Relaxed structures from a DFT study of interstitial H near the interface of amorphous SiO2 on amorphous InGaZnO4

They can include metastable forms and reference structures, such as a clean host or a free molecule. Learned potentials proposed many of the starting structures, and made any amorphous part.

A periodic cell (Ga20HIn20O150Si35Zn20, charge +1), relaxed in r2SCAN:
246
Lattice="11 0 0 0 11 0 0 0 26.3236" pbc="T T T"
O 6.871 4.575 0
Si 9.309 10.122 0.128
O 4.75 10.322 0.051
O 7.617 9.997 0.197
O 6.713 1.929 0.442
O 9.745 0.583 0.526
O 1.538 7.507 0.52
Zn 8.837 2.196 0.629
O 4.636 3.789 0.581
Zn 0.437 5.812 0.578
Ga 6.27 0.187 0.732
O 2.166 2.559 0.716
O 2.108 10.465 0.815
In 5.386 5.83 0.918
O 9.532 6.063 0.988
O 6.609 7.509 1.162
O 9.988 9.056 1.182
In 8.597 7.599 1.89
Ga 0.894 8.732 1.898
Zn 2.987 3.925 1.976
In 1.901 1.053 2.167
O 9.023 3.317 2.194
O 1.052 4.786 2.209
O 6.015 10.822 2.499
O 4.29 5.456 2.691
Zn 4.59 9.413 2.706
Ga 10.674 3.673 2.873
O 2.692 8.493 2.851
O 10.943 7.509 3.107
O 0.706 10.259 3.132
O 0.41 2.042 3.247
O 5.961 2.899 3.199
O 3.48 10.972 3.345
O 3.098 2.581 3.446
Zn 7.821 2.571 3.453
O 8.117 8.575 3.669
Ga 5.533 4.573 3.808
Zn 3.645 7.029 3.753
Zn 7.38 10.326 3.841
O 7.002 5.678 3.95
Zn 0.793 5.946 3.915
In 5.003 1.249 4.018
O 8.497 0.905 4.208
Ga 2.221 9.883 4.154
O 5.099 8.275 4.296
In 10.58 0.605 4.491
O 10.38 4.547 4.547
In 9.923 8.244 4.779
Zn 6.809 7.449 4.898
O 2.4 6.194 4.972
Ga 2.499 2.241 5.166
O 6.173 10.94 5.291
O 1.644 0.61 5.387
In 8.426 4.985 5.377
O 4.747 4.621 5.477
O 7.305 3.209 5.607
O 2.542 9.101 5.75
O 10.264 9.98 5.757
O 4.184 1.879 5.912
O 8.589 7.002 5.881
Zn 5.024 9.363 5.985
O 0.162 7.13 6.118
O 10.132 1.911 6.209
In 7.854 1.247 6.323
O 1.853 3.596 6.297
Ga 3.138 5.02 6.32
Zn 10.883 3.733 6.486
Ga 1.874 7.577 6.503
Ga 5.643 3.582 6.76
H 10.556 1.376 6.936
O 6.21 7.984 6.956
O 9.448 4.857 7.324
In 1.898 10.601 7.282
O 2.951 6.448 7.466
Ga 9.947 6.75 7.489
Ga 4.487 0.987 7.644
O 6.096 1.896 7.582
O 4.224 10.168 7.568
O 6.59 4.963 7.699
Zn 9.913 10.017 7.69
O 7.975 10.666 7.68
O 3.982 3.959 7.914
Ga 7.458 8.905 7.932
O 0.109 0.386 8.226
O 2.74 1.288 8.255
O 9.188 8.265 8.283
O 1.522 8.778 8.27
O 8.511 2.271 8.408
Zn 5.703 6.641 8.405
Ga 2.389 3.064 8.48
Ga 7.959 4.057 8.61
O 0.546 3.35 8.75
O 0.32 6.323 8.783
Zn 10.222 1.789 9.249
Ga 6.866 1.422 9.317
In 2.301 7.005 9.415
O 4.366 7.629 9.492
Ga 10.786 4.819 9.616
O 5.066 0.707 9.661
O 6.823 9.011 9.67
In 4.757 9.615 9.724
O 6.645 3.261 9.915
Zn 4.872 4.109 9.85
O 8.957 4.879 9.957
Zn 0.977 9.575 10.049
O 3.16 3.044 10.262
O 6.279 6.054 10.463
O 3.474 5.577 10.584
O 7.726 0.66 10.766
O 2.866 10.118 10.761
O 10.372 10.37 10.751
In 8.397 9.592 10.902
In 3.223 1.127 10.976
O 1.429 7.97 11.146
O 9.846 2.361 11.237
Ga 7.937 5.818 11.245
O 0.55 4.966 11.297
Ga 4.783 6.715 11.341
Zn 2.389 4.279 11.536
O 8.988 7.273 11.665
In 7.752 2.577 11.761
Ga 10.688 0.803 11.928
O 1.336 1.587 11.964
O 4.773 8.471 12.058
O 5.731 2.447 12.341
In 0.191 6.859 12.397
Zn 10.584 3.78 12.507
O 7.672 4.551 12.565
In 2.738 8.912 12.765
O 7.61 9.443 12.827
O 3.63 1.063 13.07
O 4.598 5.677 13.08
O 2.223 6.839 13.417
O 9.933 10.953 13.404
Si 5.137 1.489 13.543
O 2.473 4.152 13.464
Ga 5.778 9.155 13.533
O 10.263 5.424 13.618
Zn 8.53 7.855 13.553
O 5.955 0.085 13.661
O 10.433 8.321 13.731
Zn 7.919 0.138 13.79
O 1.372 10.127 13.755
O 8.255 2.045 13.925
In 6 4.171 13.88
Si 3.154 5.598 13.916
In 1.962 2.05 13.995
O 10.854 2.606 14.01
Si 10.857 9.815 14.18
O 6.662 7.709 14.389
O 4.1 9.187 14.523
O 5.129 2.497 14.78
Si 9.491 2.502 14.905
Si 9.782 5.402 15.165
O 8.671 6.593 15.379
O 9.118 3.967 15.486
O 6.382 5.248 15.523
O 3.453 5.623 15.5
Si 7.018 6.683 15.616
O 10.371 9.972 15.728
O 2.09 2.011 15.974
O 9.769 1.506 16.138
O 0.052 5.645 16.114
Si 4.068 9.68 16.089
O 5.386 10.597 16.268
O 7.9 10.781 16.421
O 2.749 10.508 16.491
Si 9.51 10.991 16.642
Si 3.604 5.103 17.034
O 6.67 7.366 17.033
Si 2.467 0.989 17.139
O 4.399 3.721 17.075
O 4.25 8.452 17.107
Si 6.52 0.182 17.235
O 6.318 1.778 17.406
O 2.099 4.949 17.635
Si 0.582 5.51 17.627
Si 5.287 7.482 17.88
O 3.786 1.399 18.006
Si 4.963 2.51 17.955
O 4.473 6.098 17.979
O 1.256 0.913 18.206
O 9.898 10.781 18.181
O 0.562 7.008 18.25
O 10.586 4.561 18.488
O 6.499 10.509 18.705
Si 10.906 0.723 19.046
O 10.072 2.091 19.272
O 5.772 8.062 19.322
O 5.348 3.073 19.433
O 2.596 8.112 19.575
Si 1.145 7.397 19.695
Si 10.337 3.596 19.763
Si 5.884 9.596 19.887
O 4.35 9.959 20.284
O 3.122 4.032 20.424
O 0.254 0.052 20.463
O 1.325 6.043 20.547
O 0.16 8.418 20.472
O 0.653 3.528 20.688
Si 4.699 3.856 20.674
O 9.111 4.136 20.703
Si 3.331 8.835 20.832
O 5.277 5.362 20.868
Si 1.772 4.596 21.082
O 6.725 9.784 21.246
Si 0.605 9.737 21.318
O 4.052 7.672 21.72
O 2.183 9.6 21.677
O 4.94 3.026 22.042
Si 5.021 6.423 22.062
Si 8.814 3.99 22.287
O 6.484 6.984 22.419
O 7.523 3.066 22.543
O 1.925 4.748 22.679
O 10.838 9.819 22.718
Si 6.756 10.384 22.769
O 6.072 0.848 22.863
O 8.903 8.062 22.886
Si 6.096 2.446 23.003
O 10.146 3.439 23.016
O 8.536 5.431 23.049
O 8.338 10.631 23.083
Si 7.846 6.908 23.24
O 4.377 5.598 23.333
Si 9.441 9.509 23.42
O 6.094 9.388 23.836
Si 2.923 5.091 23.884
O 5.768 2.887 24.535
Si 10.564 3.451 24.584
O 2.351 6.37 24.721
O 0.739 2.369 24.823
O 2.974 3.727 24.777
O 7.554 6.946 24.849
O 9.707 9.506 25.008
O 2.993 0.953 25.129
O 2.818 9.113 25.076
O 10.897 4.943 25.18
O 9.132 3.178 25.343
Si 2.252 2.404 25.42
In 8.696 5.283 25.624
In 6.166 8.484 25.637
Si 2.737 7.6 25.703
Si 3.148 10.502 25.89
Si 5.939 3.237 26.102
O 4.288 7.311 26.191

A periodic cell (Ga20HIn20O150Si35Zn20, charge +1), relaxed in r2SCAN:
246
Lattice="11 0 0 0 11 0 0 0 26.3236" pbc="T T T"
Si 9.311 10.106 0.118
O 4.722 10.285 0.102
O 7.618 9.976 0.18
O 6.714 1.904 0.408
O 9.736 0.566 0.532
O 1.553 7.472 0.509
O 4.648 3.761 0.576
Zn 0.461 5.778 0.558
Ga 6.27 0.168 0.701
Zn 8.826 2.181 0.653
O 2.175 2.506 0.725
O 2.053 10.412 0.802
In 5.413 5.806 0.906
O 9.554 6.011 0.988
O 6.641 7.483 1.162
O 10.003 9.037 1.162
In 8.643 7.562 1.888
Ga 0.92 8.745 1.855
Zn 3.018 3.882 1.961
In 1.872 1.014 2.176
O 9.042 3.251 2.243
O 1.086 4.747 2.186
O 6.052 10.818 2.477
O 4.335 5.416 2.679
Zn 4.626 9.385 2.658
O 2.73 8.462 2.807
Ga 10.7 3.656 2.88
O 10.983 7.513 3.081
O 0.732 10.249 3.15
O 6.038 2.857 3.209
O 0.434 2.031 3.304
O 3.494 10.94 3.29
O 3.143 2.552 3.448
Zn 7.899 2.528 3.573
Zn 3.694 7.006 3.72
O 8.18 8.55 3.663
Ga 5.589 4.537 3.778
Zn 0.863 5.957 3.849
Zn 7.412 10.281 3.774
O 7.052 5.645 3.948
In 4.996 1.23 3.954
Ga 2.264 9.825 4.118
O 5.149 8.24 4.249
O 8.559 0.808 4.32
O 10.404 4.605 4.506
In 10.662 0.607 4.617
In 9.985 8.209 4.786
O 2.456 6.169 4.933
Zn 6.85 7.435 4.883
Ga 2.584 2.23 5.19
O 6.12 10.842 5.219
O 1.727 0.606 5.407
In 8.425 4.987 5.419
O 4.837 4.585 5.461
O 7.448 3.089 5.611
O 2.654 9.045 5.701
O 10.48 9.905 5.793
O 4.283 1.875 5.915
O 8.615 7.015 5.883
Zn 4.973 9.268 5.985
O 0.22 7.046 6.111
H 9.443 2.461 6.194
In 7.594 1.003 6.287
O 10.34 2.098 6.255
O 1.982 3.623 6.29
Ga 3.243 5.043 6.278
Zn 0.089 3.986 6.362
Ga 1.92 7.561 6.53
Ga 5.671 3.528 6.772
O 6.202 7.92 6.952
O 9.53 4.822 7.279
In 1.994 10.527 7.256
O 3.069 6.437 7.444
Ga 10.025 6.69 7.519
O 6.124 1.838 7.62
O 6.687 4.912 7.62
O 4.241 10.151 7.576
O 8.078 10.495 7.575
Ga 4.494 0.968 7.709
Zn 9.989 9.891 7.686
O 4.089 3.954 7.937
Ga 7.495 8.774 7.944
O 2.744 1.31 8.215
O 1.585 8.659 8.182
O 8.544 2.204 8.346
O 9.227 8.159 8.32
O 0.304 0.058 8.429
Zn 10.416 1.745 8.429
Zn 5.639 6.574 8.363
Ga 2.475 3.095 8.491
Ga 8.007 3.995 8.599
O 0.626 3.323 8.746
O 0.394 6.199 8.768
Ga 6.885 1.419 9.391
In 2.303 6.995 9.418
O 4.372 7.623 9.498
O 5.071 0.697 9.671
Ga 10.801 4.729 9.664
O 6.846 9.005 9.662
In 4.782 9.599 9.783
O 6.701 3.25 9.902
Zn 4.926 4.116 9.926
O 8.961 4.929 9.896
Zn 0.945 9.656 9.988
O 3.204 3.054 10.275
O 6.222 5.982 10.427
O 3.44 5.583 10.596
O 2.856 10.127 10.728
O 7.716 0.652 10.829
O 10.327 10.328 10.822
In 8.39 9.573 10.944
In 3.155 1.132 10.981
O 1.391 8.017 11.101
Ga 7.91 5.818 11.207
O 0.535 4.983 11.332
Ga 4.758 6.72 11.336
O 9.77 2.515 11.372
Zn 2.365 4.269 11.544
O 8.925 7.29 11.653
Ga 10.579 0.894 11.806
In 7.741 2.606 11.827
O 1.275 1.613 11.935
O 4.766 8.498 12.035
O 5.699 2.489 12.315
In 0.161 6.906 12.369
Zn 10.541 3.84 12.594
O 7.621 4.609 12.569
In 2.7 8.938 12.744
O 7.59 9.463 12.866
O 3.596 1.102 13.056
O 4.571 5.707 13.075
O 9.918 0.057 13.377
O 2.196 6.866 13.394
Si 5.106 1.528 13.52
O 2.45 4.167 13.468
Ga 5.758 9.187 13.535
O 5.927 0.125 13.635
O 10.225 5.504 13.638
Zn 8.507 7.861 13.567
O 10.402 8.397 13.669
O 1.361 10.179 13.74
Zn 7.906 0.181 13.784
In 5.972 4.213 13.897
Si 3.119 5.618 13.905
In 1.889 2.03 13.98
O 8.208 2.089 14.001
O 10.841 2.683 14.113
Si 10.826 9.895 14.123
O 6.613 7.72 14.388
O 4.072 9.209 14.505
O 5.113 2.528 14.762
Si 9.459 2.548 14.962
Si 9.751 5.454 15.186
O 8.643 6.651 15.396
O 9.077 4.026 15.517
O 6.364 5.276 15.546
O 3.427 5.649 15.489
Si 6.986 6.718 15.624
O 10.348 10.03 15.681
O 2.106 2.026 15.955
O 0.027 5.686 16.13
Si 4.043 9.689 16.076
O 9.721 1.55 16.2
O 5.375 10.587 16.26
O 7.886 10.774 16.439
O 2.731 10.521 16.487
Si 9.494 0.01 16.64
Si 3.586 5.112 17.017
O 6.638 7.404 17.04
Si 2.46 1.007 17.125
O 4.389 3.734 17.057
O 4.207 8.457 17.096
Si 6.501 0.181 17.233
O 6.304 1.78 17.386
O 2.084 4.945 17.624
Si 0.57 5.51 17.633
Si 4.955 2.522 17.933
Si 5.248 7.497 17.876
O 3.779 1.411 17.998
O 4.447 6.106 17.972
O 1.248 0.944 18.192
O 9.911 10.763 18.169
O 0.556 6.997 18.281
O 10.582 4.545 18.487
O 6.459 10.523 18.713
Si 10.908 0.715 19.034
O 10.058 2.07 19.284
O 5.726 8.072 19.323
O 5.35 3.087 19.409
O 2.592 8.092 19.608
Si 1.139 7.381 19.724
Si 10.335 3.578 19.76
Si 5.856 9.601 19.891
O 4.329 9.962 20.318
O 0.28 0.038 20.444
O 3.12 4.034 20.408
O 0.152 8.405 20.495
O 1.312 6.029 20.584
O 0.654 3.507 20.683
Si 4.699 3.857 20.653
O 9.116 4.124 20.706
O 5.276 5.362 20.864
Si 3.324 8.822 20.863
Si 1.771 4.574 21.083
O 6.708 9.766 21.249
Si 0.603 9.733 21.321
O 2.172 9.579 21.71
O 4.054 7.662 21.752
O 4.939 3.017 22.016
Si 5.022 6.407 22.071
Si 8.817 3.966 22.286
O 6.486 6.962 22.436
O 7.52 3.051 22.539
O 1.935 4.694 22.683
O 10.818 9.843 22.709
Si 6.734 10.368 22.77
O 6.055 0.836 22.853
O 8.906 8.05 22.877
Si 6.087 2.434 22.983
O 10.141 3.398 23.021
O 8.55 5.41 23.054
O 8.313 10.615 23.092
Si 7.86 6.889 23.236
O 4.385 5.561 23.334
Si 9.431 9.504 23.411
O 6.067 9.386 23.849
Si 2.934 5.042 23.884
O 5.754 2.876 24.515
Si 10.567 3.413 24.586
O 2.365 6.321 24.724
O 0.739 2.329 24.83
O 2.978 3.68 24.785
O 7.58 6.931 24.849
O 9.709 9.495 24.997
O 2.988 0.904 25.139
O 2.828 9.071 25.072
O 10.909 4.91 25.167
Si 2.252 2.358 25.425
O 9.142 3.15 25.36
In 8.713 5.258 25.612
In 6.188 8.451 25.632
Si 2.754 7.557 25.696
Si 3.13 10.455 25.9
Si 5.942 3.216 26.079
O 4.309 7.278 26.181
O 6.88 4.551 26.3

A periodic cell (Ga20HIn20O150Si35Zn20, charge -1), relaxed in r2SCAN:
246
Lattice="11 0 0 0 11 0 0 0 26.3236" pbc="T T T"
O 6.883 4.556 -0.001
Si 9.315 10.091 0.11
O 4.75 10.321 0.139
O 7.623 9.983 0.17
O 9.749 0.566 0.445
O 6.733 1.907 0.416
O 1.54 7.505 0.541
O 4.648 3.765 0.582
Zn 0.475 5.8 0.604
Zn 8.846 2.171 0.678
Ga 6.305 0.175 0.781
O 2.156 2.565 0.757
O 2.077 10.491 0.834
In 5.421 5.807 0.955
O 9.576 6.029 1.036
O 6.703 7.445 1.149
O 10.001 9.046 1.171
Zn 2.991 3.935 2.027
In 8.681 7.558 1.999
Ga 0.871 8.749 1.959
In 1.895 1.057 2.227
O 9.04 3.253 2.249
O 1.068 4.801 2.235
O 6.121 10.833 2.547
O 4.32 5.425 2.697
Zn 4.662 9.439 2.723
O 2.635 8.491 2.849
Ga 10.691 3.685 2.902
O 6.018 2.896 3.189
O 10.855 7.569 3.173
O 0.712 10.305 3.189
O 0.439 2.072 3.329
O 3.521 10.962 3.303
O 3.146 2.57 3.458
Zn 7.874 2.526 3.581
Zn 3.635 7.027 3.715
O 8.13 8.556 3.709
Ga 5.602 4.569 3.818
O 7.059 5.691 3.949
In 5.039 1.255 4.025
Zn 0.744 6.026 3.983
Zn 7.376 10.288 4.052
O 5.114 8.228 4.193
Ga 2.258 9.887 4.156
O 8.555 0.846 4.369
O 10.376 4.602 4.532
In 10.681 0.683 4.703
O 2.417 6.192 4.932
Zn 6.803 7.431 4.95
In 9.873 8.347 4.926
Ga 2.606 2.279 5.208
O 6.033 10.901 5.316
O 1.805 0.626 5.404
O 4.814 4.669 5.48
In 8.43 4.998 5.463
O 7.362 3.21 5.562
O 2.68 9.066 5.716
O 4.303 1.983 5.941
Zn 4.941 9.292 5.947
O 10.597 9.979 5.918
O 8.62 6.977 5.964
O 0.189 7.12 6.119
H 8.024 9.419 6.059
O 10.205 1.976 6.326
O 1.926 3.636 6.28
Ga 3.188 5.069 6.28
Zn 10.948 3.784 6.358
In 8.051 1.358 6.453
Ga 1.884 7.62 6.553
Ga 5.669 3.58 6.771
O 6.122 7.914 6.881
In 2.042 10.582 7.274
O 9.554 4.85 7.356
O 2.931 6.422 7.463
Ga 9.993 6.755 7.539
O 6.225 1.929 7.589
Ga 7.536 9 7.593
O 4.249 10.188 7.566
Ga 4.635 0.993 7.665
O 6.694 4.961 7.66
Zn 10.011 10.037 7.802
O 4.087 4.009 7.94
O 8.027 10.882 8.013
O 2.87 1.336 8.243
O 1.624 8.709 8.211
O 9.219 8.307 8.305
Zn 10.518 1.824 8.365
Zn 5.815 6.718 8.436
O 0.41 0.143 8.502
O 8.651 2.327 8.477
Ga 2.525 3.111 8.495
Ga 7.997 4.054 8.641
O 0.698 3.389 8.763
O 0.313 6.329 8.86
Ga 7.1 1.256 9.316
In 2.303 6.995 9.425
O 6.832 8.889 9.398
O 4.365 7.61 9.511
O 5.222 0.657 9.633
Ga 10.797 4.77 9.637
In 4.817 9.588 9.662
O 6.718 3.206 9.893
Zn 4.97 4.095 9.877
O 8.965 4.927 9.965
Zn 1.013 9.657 9.98
O 3.264 3.046 10.29
O 6.246 6.003 10.45
O 3.434 5.575 10.598
In 8.421 9.361 10.665
O 2.926 10.11 10.706
O 10.318 10.237 10.73
O 7.81 0.616 10.949
In 3.231 1.109 10.914
O 1.432 8.027 11.136
Ga 7.922 5.836 11.236
O 9.809 2.516 11.332
O 0.566 4.971 11.313
Ga 4.743 6.702 11.328
Zn 2.393 4.244 11.537
O 8.998 7.277 11.603
Ga 10.557 0.845 11.657
In 7.758 2.704 11.725
O 1.287 1.505 11.855
O 4.745 8.436 12.07
O 5.732 2.496 12.332
In 0.19 6.873 12.353
Zn 10.613 3.796 12.568
O 7.618 4.649 12.601
O 7.516 9.35 12.584
In 2.717 8.928 12.734
O 3.634 1.085 13.019
Zn 7.905 0.205 13.125
O 4.561 5.662 13.085
O 9.933 0.023 13.262
O 2.191 6.837 13.415
Si 5.144 1.501 13.508
O 2.433 4.123 13.464
Zn 8.523 7.934 13.495
Ga 5.778 9.177 13.487
O 5.964 0.088 13.577
O 10.248 5.464 13.617
O 10.414 8.379 13.644
O 1.371 10.179 13.755
In 1.862 1.897 13.902
O 8.212 2.036 13.861
In 5.973 4.179 13.898
Si 3.105 5.573 13.897
O 10.849 2.623 14.09
Si 10.814 9.893 14.067
O 6.728 7.828 14.444
O 4.092 9.213 14.504
O 5.157 2.47 14.778
Si 9.419 2.475 14.864
Si 9.745 5.381 15.151
O 9.033 3.96 15.425
O 8.679 6.596 15.419
O 6.329 5.336 15.499
O 3.401 5.618 15.491
Si 7.036 6.735 15.624
O 10.305 10.022 15.614
O 2.155 1.972 15.877
O 9.64 1.514 16.144
O 0.02 5.55 16.123
Si 4.064 9.684 16.069
O 5.362 10.622 16.269
O 2.736 10.48 16.518
O 7.875 10.685 16.583
Si 9.465 10.977 16.606
Si 3.593 5.098 17.011
Si 2.484 0.997 17.085
O 4.422 3.734 17.055
O 6.681 7.368 17.072
O 4.254 8.447 17.081
Si 6.489 0.172 17.267
O 6.33 1.779 17.417
O 2.1 4.91 17.643
Si 0.569 5.431 17.622
Si 4.969 2.514 17.93
Si 5.274 7.479 17.871
O 3.791 1.409 17.973
O 4.447 6.101 17.968
O 9.993 10.731 18.11
O 1.274 1.008 18.16
O 0.518 6.929 18.257
O 10.605 4.469 18.507
O 6.365 10.545 18.762
Si 10.953 0.686 18.994
O 10.073 2.009 19.315
O 5.715 8.059 19.333
O 5.325 3.068 19.422
O 2.541 8.042 19.594
Si 1.085 7.332 19.701
Si 10.352 3.516 19.787
Si 5.797 9.586 19.915
O 4.26 9.912 20.335
O 0.356 10.982 20.383
O 3.119 4.048 20.458
O 0.096 8.362 20.465
O 1.252 5.992 20.579
O 0.665 3.463 20.724
Si 4.698 3.836 20.677
O 9.121 4.061 20.714
O 5.308 5.327 20.884
Si 3.275 8.752 20.86
Si 1.754 4.565 21.119
Si 0.571 9.682 21.296
O 6.641 9.757 21.279
O 4.024 7.597 21.727
O 2.12 9.469 21.734
O 4.942 2.988 22.032
Si 5.023 6.378 22.08
Si 8.812 3.938 22.298
O 6.471 6.968 22.442
O 7.525 3.004 22.55
O 1.914 4.739 22.712
O 10.756 9.852 22.658
Si 6.688 10.343 22.807
O 6.024 0.816 22.904
O 8.892 8.03 22.857
Si 6.084 2.416 23.016
O 10.14 3.404 23.047
O 8.525 5.396 23.003
O 8.27 10.585 23.113
Si 7.851 6.865 23.233
O 4.382 5.546 23.344
Si 9.401 9.48 23.41
Si 2.922 5.081 23.917
O 6.03 9.348 23.876
O 5.763 2.891 24.533
Si 10.571 3.443 24.616
O 2.384 6.382 24.738
O 0.751 2.364 24.847
O 2.969 3.723 24.81
O 7.591 6.911 24.841
O 9.704 9.451 24.988
O 2.846 9.115 25.128
O 3.018 0.957 25.171
O 10.913 4.945 25.183
O 9.152 3.18 25.393
Si 2.257 2.398 25.468
In 8.715 5.281 25.687
In 6.204 8.452 25.681
Si 2.756 7.6 25.751
Si 3.158 10.507 25.952
Si 5.949 3.219 26.108
O 4.308 7.298 26.238

A periodic cell (Ga20HIn20O150Si35Zn20, charge -1), relaxed in r2SCAN:
246
Lattice="11 0 0 0 11 0 0 0 26.3236" pbc="T T T"
Si 9.322 10.059 0.104
O 4.775 10.308 0.058
O 7.628 9.962 0.17
O 9.772 0.538 0.391
O 6.748 1.894 0.39
O 1.554 7.492 0.522
Zn 8.866 2.135 0.618
O 4.662 3.741 0.575
Zn 0.463 5.798 0.637
Ga 6.3 0.167 0.74
O 2.177 2.543 0.751
O 2.124 10.493 0.816
In 5.399 5.783 0.93
O 9.555 6.029 1.017
O 6.658 7.443 1.149
O 9.995 9.028 1.185
In 8.638 7.563 1.942
Ga 0.926 8.709 1.949
Zn 2.972 3.884 2.067
In 1.905 1.037 2.232
O 9.003 3.254 2.16
O 1.06 4.748 2.235
O 6.074 10.816 2.497
O 4.292 5.415 2.679
Zn 4.63 9.431 2.691
O 2.725 8.509 2.814
Ga 10.641 3.65 2.868
O 10.979 7.456 3.105
O 0.733 10.251 3.14
O 5.973 2.864 3.171
O 0.377 2.022 3.267
O 3.531 10.944 3.326
O 3.127 2.506 3.488
Zn 7.832 2.502 3.47
Zn 3.723 7.06 3.687
O 8.168 8.565 3.693
Ga 5.547 4.531 3.807
O 6.993 5.665 3.926
Zn 7.397 10.309 3.877
Zn 0.85 5.872 4.005
In 4.981 1.258 4.067
O 8.54 0.854 4.229
O 5.177 8.281 4.237
Ga 2.254 9.892 4.17
O 10.235 4.603 4.444
In 10.627 0.632 4.647
In 9.977 8.166 4.801
O 2.478 6.39 4.939
Zn 6.844 7.434 4.894
Ga 2.479 2.291 5.28
O 6.161 10.937 5.291
O 1.742 0.556 5.361
In 8.34 4.95 5.422
O 4.738 4.6 5.453
O 7.232 3.161 5.581
O 1.714 3.978 5.57
O 2.694 9.098 5.739
O 10.491 9.871 5.752
O 8.605 6.969 5.882
O 4.199 1.885 6.011
Zn 5.04 9.334 5.961
O 0.223 7.029 6.133
Zn 10.879 3.712 6.229
Ga 3.105 5.052 6.219
O 10.081 1.932 6.268
In 7.899 1.256 6.356
Ga 1.94 7.589 6.504
Ga 5.545 3.486 6.756
O 6.232 7.935 6.925
H 1.769 2.324 7.026
O 9.449 4.775 7.295
In 2.054 10.55 7.28
O 3.019 6.404 7.449
Ga 10.016 6.635 7.517
O 8.136 10.543 7.533
Zn 10.034 9.879 7.642
O 4.336 10.104 7.603
O 6.148 1.854 7.653
O 6.55 4.89 7.676
Ga 4.589 0.909 7.783
O 3.905 3.875 7.862
Ga 7.526 8.83 7.878
O 1.615 8.657 8.197
Zn 10.411 1.735 8.274
Zn 5.641 6.598 8.339
O 9.237 8.155 8.286
O 0.335 0.046 8.411
O 8.513 2.216 8.469
Ga 2.371 2.853 8.464
O 2.899 1.042 8.606
Ga 7.951 4.023 8.601
O 0.338 6.172 8.814
O 0.551 3.244 8.885
In 2.283 6.943 9.395
Ga 6.945 1.42 9.452
O 4.363 7.601 9.489
O 6.884 9.015 9.61
Ga 10.764 4.682 9.701
O 5.22 0.626 9.759
Zn 4.835 4.08 9.799
In 4.813 9.56 9.788
O 6.644 3.272 9.935
O 8.922 4.909 9.935
Zn 0.987 9.634 9.952
O 3.176 3.027 10.261
O 6.269 6.067 10.429
O 3.468 5.552 10.584
O 2.9 10.065 10.799
O 10.364 10.309 10.792
In 3.174 1.089 10.928
In 8.446 9.526 10.858
O 7.81 0.687 10.953
O 1.401 7.991 11.092
Ga 7.917 5.867 11.213
Ga 4.771 6.698 11.318
O 9.802 2.571 11.419
O 0.548 4.994 11.353
Zn 2.369 4.239 11.516
O 8.984 7.307 11.643
Ga 10.57 0.909 11.728
In 7.771 2.746 11.797
O 1.285 1.566 11.923
O 4.784 8.456 12.05
O 5.753 2.52 12.369
In 0.16 6.904 12.352
Zn 10.632 3.839 12.645
O 7.609 4.7 12.614
In 2.707 8.928 12.721
O 7.571 9.431 12.758
O 3.627 1.114 13.028
O 4.559 5.696 13.088
O 9.94 0.065 13.324
Zn 7.914 0.253 13.401
O 2.188 6.865 13.41
Si 5.128 1.53 13.527
O 2.43 4.155 13.458
Ga 5.776 9.191 13.511
O 5.946 0.12 13.622
Zn 8.521 7.9 13.551
O 10.237 5.508 13.655
O 10.41 8.406 13.667
O 1.379 10.178 13.763
In 1.894 1.965 13.947
In 5.954 4.212 13.905
Si 3.102 5.603 13.894
O 8.221 2.1 13.963
Si 10.829 9.912 14.098
O 10.867 2.669 14.163
O 6.671 7.777 14.426
O 4.09 9.218 14.501
O 5.109 2.509 14.79
Si 9.449 2.53 14.952
Si 9.751 5.437 15.192
O 8.661 6.639 15.436
O 9.068 4.012 15.515
O 6.346 5.309 15.54
O 3.404 5.63 15.489
Si 7.009 6.732 15.635
O 10.338 10.048 15.653
O 2.136 2.005 15.929
O 0.032 5.645 16.143
Si 4.059 9.69 16.066
O 9.67 1.544 16.211
O 5.375 10.601 16.276
O 2.743 10.506 16.506
O 7.89 10.714 16.549
Si 9.484 10.997 16.637
Si 3.589 5.108 17.012
Si 2.484 1.006 17.112
O 4.409 3.741 17.064
O 6.656 7.394 17.067
O 4.223 8.453 17.084
Si 6.502 0.177 17.257
O 6.329 1.783 17.396
O 2.095 4.926 17.644
Si 0.577 5.479 17.639
Si 4.975 2.522 17.927
Si 5.253 7.496 17.875
O 3.8 1.413 17.99
O 4.44 6.11 17.971
O 1.284 0.973 18.198
O 9.974 10.739 18.151
O 0.552 6.97 18.285
O 10.597 4.515 18.504
O 6.405 10.551 18.752
Si 10.946 0.696 19.024
O 10.081 2.038 19.302
O 5.708 8.076 19.33
O 5.359 3.082 19.41
O 2.581 8.088 19.611
Si 1.136 7.36 19.724
Si 10.352 3.547 19.775
Si 5.832 9.6 19.913
O 0.322 0.007 20.429
O 3.132 4.007 20.439
O 4.307 9.951 20.357
O 0.143 8.375 20.5
O 1.326 6.009 20.579
O 0.67 3.489 20.7
Si 4.715 3.839 20.663
O 9.126 4.086 20.711
O 5.282 5.348 20.866
Si 3.312 8.797 20.88
Si 1.782 4.561 21.104
Si 0.596 9.705 21.326
O 6.7 9.755 21.261
O 4.046 7.632 21.748
O 2.156 9.531 21.739
O 4.978 2.995 22.016
Si 5.027 6.39 22.076
Si 8.835 3.943 22.297
O 6.489 6.952 22.424
O 7.557 2.996 22.547
O 1.938 4.712 22.698
O 10.795 9.834 22.7
O 8.906 8.019 22.838
Si 6.727 10.339 22.792
O 6.058 0.811 22.877
Si 6.112 2.41 23.001
O 10.177 3.421 23.027
O 8.536 5.39 23.024
O 8.306 10.578 23.118
Si 7.859 6.865 23.233
O 4.392 5.551 23.336
Si 9.422 9.457 23.416
O 6.06 9.336 23.845
Si 2.931 5.078 23.906
O 5.773 2.875 24.515
Si 10.592 3.444 24.602
O 2.374 6.387 24.697
O 0.769 2.365 24.838
O 2.982 3.731 24.813
O 7.591 6.919 24.838
O 9.701 9.387 24.995
O 3.032 0.96 25.138
O 2.842 9.111 25.096
O 10.923 4.938 25.195
O 9.158 3.167 25.346
Si 2.274 2.397 25.462
In 8.72 5.263 25.663
Si 2.755 7.596 25.716
In 6.187 8.448 25.662
Si 3.172 10.507 25.913
Si 5.96 3.207 26.09
O 4.306 7.281 26.195
O 6.881 4.553 26.291
